Relaxed structures: Fm-3m Pt(111) on I4/mcm Ta5Si3(101)

8 cells of Pt(111) on 1 of Ta5Si3(101), with [21-3] along [1-1-1]; the film is strained by +3.1% and +0.2% in the plane and −2.0% along its normal. The learned potential PET-MAD placed the film on the substrate, for up to three pairs of terminations. DFT then relaxed up to 6 Å on each side of the interface, with the rest of the substrate held and the rest of the film rigid, and the same atoms of each slab alone.

The interface (48 Pt, 18 Si and 30 Ta atoms), relaxed in r2SCAN+rVV10:
96
Lattice="7.4702 0 0 0.8638 7.4201 0 0 0 38.4" pbc="T T F"
Ta 7.059 3.433 6.658
Si 3.115 0.545 6.882
Ta 0.523 0.723 6.941
Si 4.634 4.161 6.918
Ta 6.12 6.333 7.129
Si 1.12 5.418 7.213
Ta 2.281 3.018 7.408
Ta 5.231 1.71 7.9
Ta 3.377 5.881 8.459
Si 7.604 2.266 9.007
Ta 6.251 4.518 9.19
Ta 8.067 7.133 9.236
Si 3.9 3.437 9.358
Ta 2.5 1.174 9.534
Si 5.443 6.996 9.737
Ta 1.513 4.243 10.102
Ta 5.408 1.86 10.827
Si 2.331 6.526 11.169
Ta 4.412 4.927 11.444
Si 3.023 2.692 11.58
Ta 7.19 6.402 11.58
Ta 0.642 1.571 11.716
Si 6.758 3.818 11.963
Ta 3.548 0.234 12.371
Ta 1.635 4.381 13.05
Si 5.895 0.797 13.459
Ta 4.541 3.044 13.705
Si 2.155 1.935 13.843
Ta 6.329 5.631 13.851
Ta 1.65 7.12 13.99
Si 3.741 5.511 14.194
Ta 7.245 2.713 14.641
Ta 3.688 0.374 15.282
Si 8.045 4.984 15.713
Ta 2.7 3.419 15.956
Si 1.312 1.191 16.113
Ta 5.449 4.847 16.154
Ta 6.423 0.046 16.268
Si 5.033 2.288 16.509
Ta 2.681 6.142 16.7
Ta 7.373 2.86 17.555
Si 5.017 6.718 17.874
Ta 2.844 1.55 18.208
Si 0.473 0.391 18.42
Ta 4.613 4.048 18.498
Ta 7.35 5.61 18.458
Si 1.997 4.068 18.587
Ta 5.48 1.12 19.266
Pt 2.942 6.234 19.372
Pt 0.975 2.054 20.16
Pt 5.507 5.988 20.389
Pt 6.058 3.279 20.512
Pt 3.356 3.611 20.7
Pt 8.012 7.249 20.715
Pt 3.402 0.884 20.767
Pt 0.891 4.644 20.772
Pt 5.712 1.251 22.645
Pt 0.355 2.997 22.834
Pt 1.047 0.287 22.894
Pt 5.136 4.026 22.881
Pt 2.459 4.979 22.936
Pt 7.206 5.89 22.91
Pt 4.546 6.741 22.892
Pt 3.01 2.201 22.997
Pt 2.583 0.575 25.137
Pt 7.328 1.523 25.083
Pt 4.688 2.43 25.106
Pt 1.937 3.367 25.146
Pt 6.745 4.307 25.102
Pt 4.061 5.216 25.125
Pt 1.357 6.168 25.133
Pt 6.147 7.116 25.095
Pt 4.174 0.893 27.318
Pt 1.481 1.82 27.318
Pt 6.258 2.748 27.318
Pt 3.565 3.676 27.318
Pt 0.871 4.603 27.318
Pt 5.648 5.53 27.318
Pt 2.955 6.458 27.318
Pt 7.732 7.386 27.318
Pt 0.999 0.266 29.518
Pt 5.776 1.193 29.518
Pt 3.083 2.121 29.518
Pt 0.389 3.049 29.518
Pt 5.166 3.976 29.518
Pt 2.473 4.904 29.518
Pt 7.25 5.831 29.518
Pt 4.556 6.758 29.518
Pt 2.599 0.569 31.758
Pt 7.376 1.497 31.758
Pt 4.682 2.424 31.758
Pt 1.989 3.352 31.758
Pt 6.766 4.279 31.758
Pt 4.072 5.207 31.758
Pt 1.379 6.134 31.758
Pt 6.156 7.062 31.758

The slab of I4/mcm Ta5Si3(101) alone (18 Si and 30 Ta atoms), relaxed in r2SCAN+rVV10:
48
Lattice="7.4702 0 0 0.8638 7.4201 0 0 0 25.6" pbc="T T F"
Ta 7.059 3.433 6.747
Si 3.115 0.545 6.972
Ta 0.523 0.723 7.03
Si 4.634 4.161 7.007
Ta 6.12 6.333 7.218
Si 1.12 5.418 7.303
Ta 2.281 3.018 7.498
Ta 5.231 1.71 7.99
Ta 3.377 5.881 8.548
Si 7.604 2.266 9.097
Ta 6.251 4.518 9.28
Ta 8.067 7.133 9.326
Si 3.9 3.437 9.448
Ta 2.5 1.174 9.623
Si 5.443 6.996 9.827
Ta 1.513 4.243 10.192
Ta 5.408 1.86 10.917
Si 2.331 6.526 11.259
Ta 4.412 4.927 11.533
Si 3.023 2.692 11.669
Ta 7.19 6.402 11.669
Ta 0.642 1.571 11.806
Si 6.758 3.818 12.052
Ta 3.548 0.234 12.46
Ta 1.635 4.381 13.14
Si 5.895 0.797 13.548
Ta 4.541 3.044 13.795
Si 2.149 1.915 13.923
Ta 6.307 5.625 13.948
Ta 1.646 7.102 14.078
Si 3.712 5.505 14.357
Ta 7.243 2.752 14.713
Ta 3.661 0.381 15.407
Si 0.586 5.036 15.81
Ta 2.675 3.424 15.996
Si 1.273 1.179 16.177
Ta 6.398 0.089 16.334
Ta 5.44 4.888 16.296
Si 5.045 2.342 16.509
Ta 2.663 6.181 17.064
Ta 7.394 2.897 17.624
Ta 2.849 1.644 18.144
Si 4.986 6.701 18.113
Ta 7.364 5.7 18.425
Si 0.498 0.454 18.625
Ta 4.623 3.892 18.594
Si 2.042 4.1 18.617
Ta 5.549 1.235 18.916

The strained slab of Fm-3m Pt(111) alone (48 Pt atoms), relaxed in r2SCAN+rVV10:
48
Lattice="7.4702 0 0 0.8638 7.4201 0 0 0 25.6" pbc="T T F"
Pt 6.812 0.061 7.293
Pt 4.12 0.986 7.294
Pt 1.425 1.914 7.294
Pt 6.201 2.844 7.294
Pt 3.509 3.77 7.294
Pt 0.817 4.696 7.294
Pt 5.592 5.625 7.294
Pt 2.897 6.553 7.294
Pt 0.944 0.349 9.524
Pt 5.722 1.277 9.523
Pt 3.029 2.204 9.523
Pt 7.805 3.132 9.523
Pt 5.112 4.059 9.524
Pt 2.419 4.987 9.523
Pt 7.196 5.914 9.522
Pt 4.502 6.842 9.523
Pt 2.55 0.64 11.71
Pt 7.327 1.568 11.71
Pt 4.633 2.495 11.71
Pt 1.94 3.423 11.71
Pt 6.717 4.35 11.71
Pt 4.023 5.278 11.71
Pt 1.33 6.205 11.709
Pt 6.107 7.133 11.71
Pt 4.163 0.924 13.901
Pt 1.47 1.852 13.901
Pt 6.247 2.779 13.901
Pt 3.553 3.707 13.901
Pt 0.86 4.634 13.901
Pt 5.637 5.562 13.901
Pt 2.943 6.489 13.901
Pt 7.72 7.417 13.901
Pt 0.988 0.297 16.101
Pt 5.765 1.225 16.101
Pt 3.071 2.152 16.101
Pt 0.378 3.08 16.101
Pt 5.155 4.007 16.101
Pt 2.462 4.935 16.101
Pt 7.238 5.862 16.101
Pt 4.545 6.79 16.101
Pt 2.588 0.601 18.341
Pt 7.364 1.528 18.341
Pt 4.671 2.456 18.341
Pt 1.978 3.383 18.341
Pt 6.755 4.311 18.341
Pt 4.061 5.238 18.341
Pt 1.368 6.166 18.341
Pt 6.145 7.093 18.341

The interface (48 Pt, 18 Si and 30 Ta atoms), relaxed in r2SCAN+rVV10:
96
Lattice="7.4702 0 0 0.8638 7.4201 0 0 0 38.4" pbc="T T F"
Si 3.11 0.615 6.607
Ta 0.531 0.591 6.72
Si 4.691 4.133 6.762
Ta 6.028 6.408 6.851
Ta 2.259 3.035 7.124
Si 0.941 5.327 7.117
Ta 5.31 1.692 7.6
Ta 3.329 5.918 8.149
Si 7.621 2.292 8.699
Ta 6.285 4.549 8.927
Ta 8.072 7.168 8.997
Si 3.909 3.458 9.053
Ta 2.515 1.206 9.247
Si 5.426 6.99 9.447
Ta 1.516 4.252 9.806
Ta 5.407 1.86 10.519
Si 2.34 6.531 10.896
Ta 4.409 4.931 11.164
Si 3.028 2.7 11.309
Ta 7.207 6.4 11.289
Ta 0.642 1.571 11.427
Si 6.758 3.818 11.674
Ta 3.548 0.234 12.082
Ta 1.635 4.381 12.761
Si 5.895 0.797 13.169
Ta 4.541 3.044 13.416
Si 2.16 1.923 13.552
Ta 6.327 5.633 13.552
Ta 1.635 7.107 13.688
Si 3.719 5.511 13.948
Ta 7.258 2.727 14.33
Ta 3.686 0.378 15.031
Si 0.584 4.999 15.436
Ta 2.71 3.406 15.598
Si 1.309 1.183 15.834
Ta 6.412 0.053 15.933
Ta 5.424 4.87 15.888
Si 5.053 2.345 16.124
Ta 2.646 6.183 16.566
Ta 7.367 2.881 17.223
Si 4.931 6.691 17.615
Si 1.97 4.115 17.906
Ta 2.759 1.577 18.086
Si 0.452 0.467 18.21
Ta 7.305 5.633 18.222
Ta 4.55 3.969 18.323
Ta 5.539 1.216 18.5
Ta 2.711 6.018 19.552
Pt 6.504 3.554 20.034
Pt 5.394 6.597 20.02
Pt 1.722 3.446 20.099
Pt 4.24 1.915 20.554
Pt 1.937 0.789 20.663
Pt 6.828 0.976 20.725
Pt 7.949 5.765 20.824
Pt 4.085 4.483 20.969
Pt 2.566 6.065 22.694
Pt 3.804 0.459 22.841
Pt 5.828 2.428 22.853
Pt 0.517 4.093 22.854
Pt 1.044 1.414 23.025
Pt 3.103 3.183 22.962
Pt 5.448 5.201 22.954
Pt 7.331 7.066 23.037
Pt 4.779 3.599 25.142
Pt 2.089 4.541 25.123
Pt 4.157 6.363 25.102
Pt 5.362 0.83 25.16
Pt 2.696 1.73 25.178
Pt 7.452 2.679 25.153
Pt 6.882 5.445 25.174
Pt 1.516 7.256 25.177
Pt 2.215 0.181 27.353
Pt 6.992 1.109 27.353
Pt 4.298 2.036 27.353
Pt 1.605 2.964 27.353
Pt 6.382 3.891 27.353
Pt 3.688 4.819 27.353
Pt 0.995 5.746 27.353
Pt 5.772 6.674 27.353
Pt 3.816 0.482 29.553
Pt 1.123 1.409 29.553
Pt 5.9 2.337 29.553
Pt 3.207 3.264 29.553
Pt 0.513 4.192 29.553
Pt 5.29 5.119 29.553
Pt 2.597 6.047 29.553
Pt 7.373 6.974 29.553
Pt 5.416 0.785 31.793
Pt 2.723 1.712 31.793
Pt 7.499 2.64 31.793
Pt 4.806 3.567 31.793
Pt 2.113 4.495 31.793
Pt 6.89 5.422 31.793
Pt 4.196 6.35 31.793
Pt 1.503 7.277 31.793

The slab of I4/mcm Ta5Si3(101) alone (18 Si and 30 Ta atoms), relaxed in r2SCAN+rVV10:
48
Lattice="7.4702 0 0 0.8638 7.4201 0 0 0 25.6" pbc="T T F"
Si 3.11 0.615 6.51
Ta 0.531 0.591 6.622
Si 4.691 4.133 6.664
Ta 6.028 6.408 6.754
Ta 2.259 3.035 7.026
Si 0.941 5.327 7.019
Ta 5.31 1.692 7.503
Ta 3.329 5.918 8.051
Si 7.621 2.292 8.602
Ta 6.285 4.549 8.829
Ta 8.072 7.168 8.899
Si 3.909 3.458 8.955
Ta 2.515 1.206 9.15
Si 5.426 6.99 9.349
Ta 1.516 4.252 9.708
Ta 5.407 1.86 10.422
Si 2.34 6.531 10.798
Ta 4.409 4.931 11.067
Si 3.028 2.7 11.211
Ta 7.207 6.4 11.191
Ta 0.642 1.571 11.329
Si 6.758 3.818 11.576
Ta 3.548 0.234 11.984
Ta 1.635 4.381 12.664
Si 5.895 0.797 13.072
Ta 4.541 3.044 13.319
Si 2.16 1.923 13.455
Ta 6.327 5.633 13.455
Ta 1.635 7.107 13.591
Si 3.728 5.515 13.843
Ta 7.239 2.735 14.229
Ta 3.688 0.384 14.918
Si 8.047 5.01 15.333
Ta 2.68 3.418 15.522
Si 1.284 1.188 15.697
Ta 5.445 4.869 15.785
Ta 6.409 0.079 15.877
Si 5.03 2.334 16.076
Ta 2.659 6.169 16.479
Ta 7.392 2.893 17.153
Si 5.038 6.68 17.588
Ta 2.837 1.577 17.706
Ta 7.442 5.677 17.991
Ta 4.586 3.961 18.131
Si 0.463 0.504 18.204
Si 2.001 4.023 18.314
Ta 5.512 1.264 18.507
Ta 2.967 6.25 19.095

The interface (48 Pt, 18 Si and 30 Ta atoms), relaxed in r2SCAN+rVV10:
96
Lattice="7.4702 0 0 0.8638 7.4201 0 0 0 40.32" pbc="T T F"
Ta 3.09 5.782 7.378
Ta 7.129 3.379 8.008
Si 3.166 0.624 8.158
Si 4.707 4.082 8.247
Ta 0.587 0.63 8.37
Ta 6.029 6.355 8.514
Ta 2.315 3.1 8.782
Si 0.985 5.409 8.853
Ta 5.266 1.712 9.322
Ta 3.385 5.875 10
Si 7.627 2.286 10.404
Ta 6.245 4.537 10.605
Ta 8.073 7.168 10.711
Si 3.9 3.429 10.775
Ta 2.503 1.197 10.938
Si 5.463 7.029 11.156
Ta 1.501 4.247 11.559
Ta 5.414 1.877 12.257
Si 2.337 6.532 12.629
Ta 4.412 4.927 12.876
Si 3.023 2.692 13.012
Ta 7.19 6.402 13.012
Ta 0.642 1.571 13.148
Si 6.758 3.818 13.395
Ta 3.548 0.234 13.803
Ta 1.635 4.381 14.483
Si 5.895 0.797 14.891
Ta 4.546 3.033 15.135
Si 2.158 1.916 15.268
Ta 6.319 5.629 15.285
Ta 1.645 7.111 15.423
Si 3.725 5.502 15.645
Ta 7.256 2.727 16.094
Ta 3.667 0.355 16.746
Si 0.609 5.009 17.102
Ta 2.685 3.406 17.36
Si 1.277 1.175 17.584
Ta 5.444 4.855 17.576
Ta 6.397 0.027 17.677
Si 5.068 2.302 17.824
Ta 2.71 6.108 18.208
Ta 7.288 2.749 19.223
Si 5.028 6.696 19.421
Ta 2.856 1.535 19.594
Ta 7.337 5.552 19.76
Si 0.414 0.294 19.851
Ta 4.585 3.983 19.867
Si 2.004 4.057 19.894
Pt 2.822 6.122 20.979
Pt 5.938 2.419 21.635
Pt 4.064 0.439 21.66
Pt 1.135 1.493 21.739
Pt 3.22 3.175 21.896
Pt 0.606 4.189 21.898
Pt 5.478 5.211 21.916
Pt 7.544 7.055 21.906
Pt 5.489 0.814 24.049
Pt 4.271 6.365 24.05
Pt 2.815 1.671 24.071
Pt 7.592 2.605 24.097
Pt 4.899 3.582 24.095
Pt 2.227 4.528 24.089
Pt 1.654 7.267 24.068
Pt 7.031 5.432 24.166
Pt 2.338 0.165 26.311
Pt 7.094 1.084 26.312
Pt 4.412 2.017 26.302
Pt 1.73 2.935 26.313
Pt 6.507 3.865 26.324
Pt 3.814 4.815 26.309
Pt 1.138 5.736 26.335
Pt 5.889 6.665 26.31
Pt 3.938 0.463 28.514
Pt 1.245 1.391 28.514
Pt 6.022 2.318 28.514
Pt 3.329 3.246 28.514
Pt 0.635 4.173 28.514
Pt 5.412 5.101 28.514
Pt 2.719 6.028 28.514
Pt 7.496 6.956 28.514
Pt 5.54 0.764 30.714
Pt 2.847 1.691 30.714
Pt 7.624 2.619 30.714
Pt 4.93 3.546 30.714
Pt 2.237 4.474 30.714
Pt 7.014 5.401 30.714
Pt 4.32 6.329 30.714
Pt 1.627 7.256 30.714
Pt 2.363 0.139 32.954
Pt 7.14 1.067 32.954
Pt 4.446 1.994 32.954
Pt 1.753 2.922 32.954
Pt 6.53 3.85 32.954
Pt 3.836 4.777 32.954
Pt 1.143 5.705 32.954
Pt 5.92 6.632 32.954

The slab of I4/mcm Ta5Si3(101) alone (18 Si and 30 Ta atoms), relaxed in r2SCAN+rVV10:
48
Lattice="7.4702 0 0 0.8638 7.4201 0 0 0 25.6" pbc="T T F"
Ta 3.09 5.782 6.508
Ta 7.129 3.379 7.138
Si 3.166 0.624 7.288
Si 4.707 4.082 7.377
Ta 0.587 0.63 7.5
Ta 6.029 6.355 7.644
Ta 2.315 3.1 7.912
Si 0.985 5.409 7.983
Ta 5.266 1.712 8.453
Ta 3.385 5.875 9.13
Si 7.627 2.286 9.534
Ta 6.245 4.537 9.735
Ta 8.073 7.168 9.841
Si 3.9 3.429 9.905
Ta 2.503 1.197 10.068
Si 5.463 7.029 10.286
Ta 1.501 4.247 10.689
Ta 5.414 1.877 11.387
Si 2.337 6.532 11.759
Ta 4.412 4.927 12.006
Si 3.023 2.692 12.142
Ta 7.19 6.402 12.142
Ta 0.642 1.571 12.278
Si 6.758 3.818 12.525
Ta 3.548 0.234 12.933
Ta 1.635 4.381 13.613
Si 5.895 0.797 14.021
Ta 4.541 3.049 14.261
Si 2.157 1.904 14.4
Ta 6.312 5.631 14.423
Ta 1.637 7.097 14.567
Si 3.707 5.498 14.802
Ta 7.259 2.742 15.194
Ta 3.673 0.346 15.887
Si 0.599 5.031 16.283
Ta 2.659 3.398 16.482
Si 1.277 1.142 16.679
Ta 5.43 4.856 16.71
Ta 6.372 0.045 16.799
Si 5.012 2.323 16.99
Ta 2.713 6.118 17.564
Ta 7.342 2.905 18.072
Si 5.116 6.698 18.516
Ta 2.874 1.57 18.595
Ta 7.474 5.591 18.892
Si 0.455 0.463 18.964
Ta 4.657 4.027 19.014
Si 2.075 3.994 19.102
